Relaxed structures: AlAs0.1875Sb0.8125/AlSb on AlAs0.1875Sb0.8125(001)

Each layer is strained to the substrate's lattice, and an alloy is one quasirandom cell.

A superlattice of the two layers (Al48As5Sb43), relaxed in r2SCAN:
96
Lattice="8.5857 0 0 0 8.5857 0 0 0 36.9651" pbc="T T T"
Al 8.576 4.292 0.731
Al 0.108 0.005 0.81
Al 4.301 4.262 0.779
Al 4.179 0.031 0.855
As 2.121 0.031 2.289
Sb 6.459 0.027 2.275
Sb 2.123 4.271 2.29
Sb 6.462 4.263 2.34
Al 2.135 6.548 3.688
Al 2.048 2.049 3.789
Al 6.444 6.471 3.817
Al 6.559 2.107 3.916
As 0.051 2.096 5.314
Sb 4.263 2.106 5.297
Sb 0.041 6.469 5.311
Sb 4.248 6.483 5.3
Al 0.028 4.18 6.711
Al 0.101 0.091 6.822
Al 4.275 4.29 6.793
Al 4.181 0.008 6.909
As 2.122 0.019 8.309
Sb 6.454 0.016 8.306
Sb 2.128 4.28 8.323
Sb 6.463 4.277 8.314
Al 2.13 6.553 9.749
Al 2.143 2.038 9.768
Al 6.438 2.125 9.89
Al 6.454 6.461 9.867
Sb 0.041 2.104 11.383
Sb 4.247 2.103 11.383
Sb 0.042 6.486 11.382
Sb 4.25 6.483 11.384
Al 0.035 4.295 12.868
Al 4.258 4.278 12.892
Al 0.104 0.003 13.005
Al 4.181 0.018 13.024
Sb 6.456 4.267 14.41
As 2.126 0.026 14.471
Sb 6.451 0.019 14.458
Sb 2.13 4.28 14.472
Al 2.139 6.552 15.878
Al 2.051 2.048 15.964
Al 6.55 2.149 16.037
Al 6.441 6.428 15.95
As 0.026 2.126 17.452
Sb 4.281 2.129 17.456
Sb 0.019 6.452 17.47
Sb 4.27 6.456 17.467
Al -0.001 0.109 18.932
Al 0.029 4.178 18.899
Al 4.298 0.008 19.036
Al 4.265 4.285 18.998
Sb 2.119 0.021 20.543
Sb 6.47 0.022 20.545
Sb 2.119 4.268 20.545
Sb 6.466 4.27 20.491
Al 2.144 2.144 22.129
Al 6.443 2.16 22.111
Al 2.118 6.439 22.082
Al 6.47 6.426 22.065
Sb 4.298 6.436 23.619
Sb 4.298 2.149 23.675
Sb 8.582 2.15 23.684
Sb 8.582 6.435 23.674
Al 0 4.295 25.243
Al 4.294 4.306 25.221
Al 4.296 8.572 25.217
Al 8.584 8.583 25.238
Sb 2.152 4.297 26.796
Sb 6.434 4.297 26.796
Sb 2.152 8.582 26.796
Sb 6.435 8.582 26.796
Al 2.149 2.149 28.362
Al 6.437 2.147 28.358
Al 2.147 6.437 28.367
Al 6.439 6.439 28.363
Sb 4.297 2.151 29.928
Sb 8.583 2.151 29.93
Sb 4.296 6.435 29.929
Sb 8.582 6.435 29.929
Al 4.292 -0.001 31.483
Al 4.307 4.294 31.502
Al 8.572 4.296 31.508
Al 0.001 8.582 31.49
Sb 2.151 4.299 33.047
Sb 2.151 8.58 33.05
Sb 6.434 8.58 33.047
Sb 6.435 4.299 33.104
Al 6.436 2.117 34.635
Al 2.147 2.15 34.598
Al 2.162 6.436 34.622
Al 6.425 6.469 34.658
Sb 0.017 2.125 36.172
Sb 4.274 2.124 36.182
Sb 0.018 6.464 36.181
Sb 4.276 6.46 36.241
